Relaxed structures: Fd-3m LiZn(110) on Fd-3m LiGa(110)

1 cell of LiZn(110) on 1 of LiGa(110), with [1-10] along [1-10]; the film is strained by +1.0% and +1.0% in the plane and −0.4% along its normal. The learned potential PET-MAD placed the film on the substrate, for up to three pairs of terminations. DFT then relaxed up to 6 Å on each side of the interface, with the rest of the substrate held and the rest of the film rigid, and the same atoms of each slab alone.

The interface (12 Ga, 24 Li and 12 Zn atoms), relaxed in r2SCAN+rVV10:
48
Lattice="4.341 0 0 0 6.1391 0 0 0 38.4" pbc="T T F"
Li 2.163 2.951 7.234
Li 4.335 4.726 7.251
Ga 2.168 0.076 7.502
Ga 4.339 1.467 7.5
Ga 4.338 3.091 9.625
Ga 2.167 4.584 9.62
Li 2.171 1.565 9.676
Li 4.339 6.113 9.676
Ga 0 1.542 11.845
Li 2.171 3.078 11.834
Li 4.34 4.599 11.835
Ga 2.171 6.133 11.845
Li 2.165 1.542 14.044
Ga 4.337 3.079 14.035
Ga 2.167 4.598 14.034
Li 4.336 6.136 14.049
Ga 2.169 0.004 16.215
Ga 4.339 1.536 16.215
Li 2.17 3.08 16.253
Li 4.341 4.598 16.255
Li 4.332 0.024 18.422
Li 2.163 1.517 18.422
Ga 4.335 3.049 18.424
Ga 2.164 4.632 18.424
Li 2.164 3.055 20.54
Li 4.335 4.628 20.539
Zn 2.164 0.013 20.561
Zn 4.334 1.529 20.56
Li 4.333 0.004 22.647
Li 2.163 1.539 22.647
Zn 4.333 3.075 22.684
Zn 2.163 4.607 22.685
Zn 4.331 1.554 24.797
Li 2.161 3.07 24.816
Li 4.331 4.612 24.816
Zn 2.161 6.13 24.797
Li 4.329 0.043 26.918
Li 2.161 1.502 26.917
Zn 4.33 3.044 26.949
Zn 2.159 4.639 26.948
Li 2.159 2.991 28.929
Li 4.329 4.691 28.933
Zn 2.156 0.047 29.111
Zn 4.328 1.501 29.111
Zn 4.33 3.201 30.992
Zn 2.158 4.48 30.989
Li 2.159 1.673 31.276
Li 4.329 6.009 31.278

The strained slab of Fd-3m LiZn(110) alone (12 Li and 12 Zn atoms), relaxed in r2SCAN+rVV10:
24
Lattice="4.341 0 0 0 6.1391 0 0 0 24" pbc="T T F"
Li 2.154 2.942 6.569
Li 4.324 4.756 6.571
Zn 2.154 0.136 6.873
Zn 4.324 1.423 6.875
Zn 4.324 3.124 8.742
Zn 2.154 4.574 8.74
Li 2.154 1.637 8.93
Li 4.324 6.06 8.932
Zn 4.324 1.599 10.922
Zn 2.154 6.099 10.921
Li 2.154 3.133 10.993
Li 4.325 4.565 10.995
Li 4.323 0.051 13.03
Li 2.154 1.509 13.028
Zn 4.323 3.051 13.06
Zn 2.153 4.646 13.06
Li 2.153 2.999 15.04
Li 4.323 4.698 15.045
Zn 2.15 0.055 15.222
Zn 4.321 1.508 15.223
Zn 4.323 3.209 17.104
Zn 2.151 4.488 17.1
Li 2.152 1.68 17.387
Li 4.323 6.016 17.389
